Relaxed structures: I41/amd Sn(110) on P63/m Nb3Se4(10-10)

8 cells of Sn(110) on 3 of Nb3Se4(10-10), with [1-1-2] along [0001]; the film is strained by +4.0% and −4.2% in the plane and +0.1% along its normal. The learned potential PET-MAD placed the film on the substrate, for up to three pairs of terminations. DFT then relaxed up to 6 Å on each side of the interface, with the rest of the substrate held and the rest of the film rigid, and the same atoms of each slab alone.

The interface (Nb36Se48Sn48), relaxed in r2SCAN+rVV10:
132
Lattice="-10.4088 0 0 -3.4696 -10.063 0 0 0 43.2" pbc="T T F"
Se -13.009 -8.203 7.451
Se -9.539 -8.203 7.451
Se -6.07 -8.203 7.451
Se -11.273 -5.091 7.774
Se -7.804 -5.091 7.774
Se -4.334 -5.091 7.774
Se -7.804 -1.363 7.973
Se -4.335 -1.363 7.973
Se -0.865 -1.363 7.973
Nb -9.538 -3.203 8.528
Nb -6.068 -3.203 8.528
Nb -2.599 -3.203 8.528
Nb -11.275 -8.818 9.242
Nb -7.805 -8.818 9.242
Nb -4.336 -8.818 9.242
Nb -9.543 -6.487 9.38
Nb -6.073 -6.487 9.38
Nb -2.603 -6.487 9.38
Nb -7.806 -2.141 10.498
Nb -4.336 -2.141 10.498
Nb -0.866 -2.141 10.498
Se -9.54 -0.082 10.824
Se -6.07 -0.082 10.824
Se -2.601 -0.082 10.824
Se -9.54 -4.046 10.91
Se -6.07 -4.046 10.91
Se -2.601 -4.046 10.91
Se -11.277 -7.118 11.197
Se -7.807 -7.118 11.197
Se -4.338 -7.118 11.197
Nb -11.276 -9.397 12.799
Nb -7.807 -9.397 12.799
Nb -4.337 -9.397 12.799
Se -7.807 -1.917 13.204
Se -4.337 -1.917 13.204
Se -0.867 -1.917 13.204
Se -13.011 -8.146 14.249
Se -9.541 -8.146 14.249
Se -6.072 -8.146 14.249
Nb -9.541 -0.666 14.654
Nb -6.072 -0.666 14.654
Nb -2.602 -0.666 14.654
Se -9.541 -3.022 16.162
Se -6.072 -3.022 16.162
Se -2.602 -3.022 16.162
Se -7.807 0 16.631
Se -4.337 0 16.631
Se -0.867 0 16.631
Se -11.276 -6.136 16.685
Se -7.807 -6.136 16.685
Se -4.337 -6.136 16.685
Nb -13.011 -8.017 17.043
Nb -9.541 -8.017 17.043
Nb -6.072 -8.017 17.043
Nb -11.276 -3.652 17.971
Nb -7.807 -3.652 17.971
Nb -4.337 -3.652 17.971
Nb -9.55 -1.379 18.2
Nb -6.064 -1.38 18.201
Nb -2.602 -1.381 18.203
Nb -11.275 -7.082 19.13
Nb -7.815 -7.077 19.108
Nb -4.336 -7.078 19.128
Se -13.012 -8.955 19.492
Se -9.542 -8.957 19.485
Se -6.074 -8.951 19.487
Se -9.556 -5.022 19.537
Se -6.066 -5.028 19.533
Se -2.595 -5.041 19.56
Se -7.807 -1.992 19.998
Se -4.333 -2.015 20.012
Se -0.87 -2.014 20.014
Nb -4.322 -4.388 21.544
Nb -7.815 -4.324 21.486
Nb -11.292 -4.372 21.555
Se -7.84 -6.945 21.846
Se -4.355 -6.983 21.946
Se -11.256 -6.956 21.981
Se -6.063 -3.092 22.933
Se -9.525 -3.114 22.991
Se -2.607 -3.13 22.968
Nb -9.502 -5.656 23.341
Nb -6.147 -5.689 23.278
Nb -2.628 -5.745 23.434
Sn -13.126 -8.752 24.922
Sn -7.956 -7.568 24.918
Sn -3.797 -0.364 25.07
Sn -8.642 -1.539 25.438
Sn -4.737 -6.525 25.549
Sn -7.229 -4.316 25.537
Sn -11.093 -6.279 25.668
Sn -2.725 -3.807 25.802
Sn -5.071 -9.468 26.85
Sn -6.04 -0.509 26.928
Sn -10.947 -2.264 27.244
Sn -11.681 -8.648 27.56
Sn -9.325 -4.827 27.629
Sn -5.224 -3.288 27.561
Sn -7.314 -7.379 27.794
Sn -3.211 -6.074 28.01
Sn -8.502 -9.427 29.618
Sn -4.255 -8.343 29.628
Sn -10.317 -6.922 29.639
Sn -5.914 -5.553 29.62
Sn -9.405 -0.663 29.582
Sn -1.566 -4.231 29.65
Sn -7.732 -3.102 29.701
Sn -3.44 -1.868 29.651
Sn -10.765 -9.939 31.692
Sn -6.428 -8.681 31.692
Sn -12.5 -7.423 31.692
Sn -8.163 -6.165 31.692
Sn -3.826 -4.907 31.692
Sn -9.898 -3.649 31.692
Sn -5.561 -2.391 31.692
Sn -1.224 -1.133 31.692
Sn -3.39 -9.306 33.814
Sn -9.462 -8.048 33.814
Sn -5.125 -6.79 33.814
Sn -11.197 -5.532 33.814
Sn -6.86 -4.274 33.814
Sn -2.523 -3.017 33.814
Sn -8.595 -1.759 33.814
Sn -4.258 -0.501 33.814
Sn -5.562 -9.926 35.773
Sn -11.634 -8.668 35.773
Sn -7.297 -7.41 35.773
Sn -2.96 -6.152 35.773
Sn -9.032 -4.894 35.773
Sn -4.695 -3.636 35.773
Sn -10.766 -2.378 35.773
Sn -6.429 -1.121 35.773

The strained slab of I41/amd Sn(110) alone (Sn48), relaxed in r2SCAN+rVV10:
48
Lattice="-10.4088 0 0 -3.4696 -10.063 0 0 0 24" pbc="T T F"
Sn -9.229 -8.538 6.835
Sn -4.919 -7.256 6.843
Sn -10.966 -6.023 6.826
Sn -6.647 -4.737 6.848
Sn -2.295 -3.508 6.839
Sn -8.385 -2.223 6.833
Sn -4.035 -0.999 6.838
Sn -13.584 -9.767 6.851
Sn -3.06 -5.914 8.749
Sn -5.603 -9.807 8.761
Sn -11.726 -8.421 8.75
Sn -7.335 -7.288 8.765
Sn -9.072 -4.773 8.757
Sn -4.797 -3.398 8.762
Sn -10.799 -2.254 8.758
Sn -6.538 -0.884 8.752
Sn -8.48 -9.514 10.978
Sn -4.071 -8.409 10.998
Sn -10.214 -6.996 10.98
Sn -5.803 -5.893 10.998
Sn -11.95 -4.482 10.978
Sn -7.54 -3.378 10.994
Sn -3.274 -1.964 10.982
Sn -9.275 -0.862 10.998
Sn -10.743 -9.901 13.038
Sn -6.406 -8.643 13.038
Sn -12.478 -7.385 13.038
Sn -8.141 -6.127 13.038
Sn -3.804 -4.87 13.038
Sn -9.875 -3.612 13.038
Sn -5.538 -2.354 13.038
Sn -1.201 -1.096 13.038
Sn -3.368 -9.268 15.16
Sn -9.44 -8.011 15.16
Sn -5.103 -6.753 15.16
Sn -11.174 -5.495 15.16
Sn -6.837 -4.237 15.16
Sn -2.5 -2.979 15.16
Sn -8.572 -1.721 15.16
Sn -4.235 -0.463 15.16
Sn -5.54 -9.888 17.119
Sn -11.611 -8.63 17.119
Sn -7.274 -7.372 17.119
Sn -2.937 -6.114 17.119
Sn -9.009 -4.857 17.119
Sn -4.672 -3.599 17.119
Sn -10.744 -2.341 17.119
Sn -6.407 -1.083 17.119

The interface (Nb36Se48Sn48), relaxed in r2SCAN+rVV10:
132
Lattice="-10.4088 0 0 -3.4696 -10.063 0 0 0 43.2" pbc="T T F"
Nb -11.274 -4.464 7.44
Nb -7.804 -4.464 7.44
Nb -4.335 -4.464 7.44
Se -11.271 -6.939 7.592
Se -7.801 -6.939 7.592
Se -4.332 -6.939 7.592
Se -9.542 -3.061 8.72
Se -6.073 -3.061 8.72
Se -2.603 -3.061 8.72
Nb -9.536 -5.701 9.127
Nb -6.066 -5.701 9.127
Nb -2.596 -5.701 9.127
Se -13.01 -8.035 10.643
Se -9.541 -8.035 10.643
Se -6.071 -8.035 10.643
Se -11.274 -5.017 11.121
Se -7.804 -5.017 11.121
Se -4.335 -5.017 11.121
Se -7.807 -1.09 11.187
Se -4.337 -1.09 11.187
Se -0.868 -1.09 11.187
Nb -9.542 -2.968 11.541
Nb -6.073 -2.968 11.541
Nb -2.603 -2.968 11.541
Nb -11.275 -8.666 12.452
Nb -7.805 -8.666 12.452
Nb -4.335 -8.666 12.452
Nb -9.541 -6.411 12.68
Nb -6.072 -6.411 12.68
Nb -2.602 -6.411 12.68
Nb -7.807 -2.046 13.607
Nb -4.337 -2.046 13.607
Nb -0.867 -2.046 13.607
Se -9.541 -3.927 13.966
Se -6.072 -3.927 13.966
Se -2.602 -3.927 13.966
Se -9.541 0 14.019
Se -6.072 0 14.019
Se -2.602 0 14.019
Se -11.276 -7.041 14.488
Se -7.807 -7.041 14.488
Se -4.337 -7.041 14.488
Nb -11.276 -9.397 15.996
Nb -7.807 -9.397 15.996
Nb -4.337 -9.397 15.996
Se -7.807 -1.917 16.401
Se -4.337 -1.917 16.401
Se -0.867 -1.917 16.401
Se -13.011 -8.146 17.447
Se -9.541 -8.146 17.447
Se -6.072 -8.146 17.447
Nb -9.541 -0.666 17.852
Nb -6.072 -0.666 17.852
Nb -2.602 -0.666 17.852
Se -9.531 -3 19.418
Se -6.077 -2.992 19.412
Se -2.586 -3.003 19.411
Se -11.28 -10.01 19.826
Se -7.812 -10.02 19.81
Se -4.33 -10.018 19.815
Se -7.803 -6.069 19.815
Se -4.338 -6.067 19.833
Se -11.271 -6.073 19.854
Nb -9.535 -7.955 20.201
Nb -6.067 -7.953 20.188
Nb -13.017 -7.943 20.215
Nb -11.254 -3.67 21.226
Nb -7.802 -3.657 21.233
Nb -4.334 -3.654 21.2
Nb -9.548 -1.321 21.403
Nb -6.087 -1.293 21.378
Nb -2.582 -1.304 21.375
Nb -7.79 -6.941 22.244
Nb -11.258 -6.968 22.293
Nb -4.389 -6.991 22.265
Se -6.127 -8.876 22.632
Se -13.01 -8.84 22.666
Se -9.516 -8.814 22.72
Se -6.046 -4.955 22.847
Se -2.625 -5 22.84
Se -9.539 -4.979 22.872
Se -4.34 -1.922 23.093
Se -7.816 -1.932 23.183
Se -0.877 -1.939 23.177
Sn -4.696 -7.959 25.223
Sn -7.382 -6.223 25.253
Sn -11.315 -7.123 25.36
Sn -2.698 -4.623 25.641
Sn -8.671 -3.47 25.599
Sn -10.455 -0.669 25.667
Sn -9.561 -9.612 25.758
Sn -4.351 -2.105 25.822
Sn -7.08 -8.725 27.196
Sn -5.104 -5.535 27.217
Sn -9.335 -6.546 27.535
Sn -2.869 -7.733 27.586
Sn -10.897 -3.912 27.594
Sn -6.549 -2.861 27.637
Sn -2.139 -1.335 27.617
Sn -8.229 -0.314 27.703
Sn -4.335 -9.583 29.645
Sn -6.127 -7.141 29.609
Sn -12.228 -5.806 29.619
Sn -7.891 -4.673 29.642
Sn -3.503 -3.324 29.569
Sn -5.295 -0.832 29.578
Sn -10.426 -8.39 29.664
Sn -9.588 -2.12 29.677
Sn -12.628 -9.004 31.673
Sn -8.291 -7.746 31.673
Sn -3.954 -6.488 31.673
Sn -10.025 -5.23 31.673
Sn -5.689 -3.972 31.673
Sn -1.351 -2.714 31.673
Sn -7.423 -1.457 31.673
Sn -3.086 -0.199 31.673
Sn -9.59 -9.629 33.795
Sn -5.253 -8.371 33.795
Sn -11.324 -7.113 33.795
Sn -6.987 -5.855 33.795
Sn -2.65 -4.598 33.795
Sn -8.722 -3.34 33.795
Sn -4.385 -2.082 33.795
Sn -10.457 -0.824 33.795
Sn -7.425 -8.991 35.755
Sn -3.087 -7.733 35.755
Sn -9.159 -6.475 35.755
Sn -4.822 -5.217 35.755
Sn -10.894 -3.959 35.755
Sn -6.557 -2.701 35.755
Sn -2.22 -1.444 35.755
Sn -8.292 -0.186 35.755
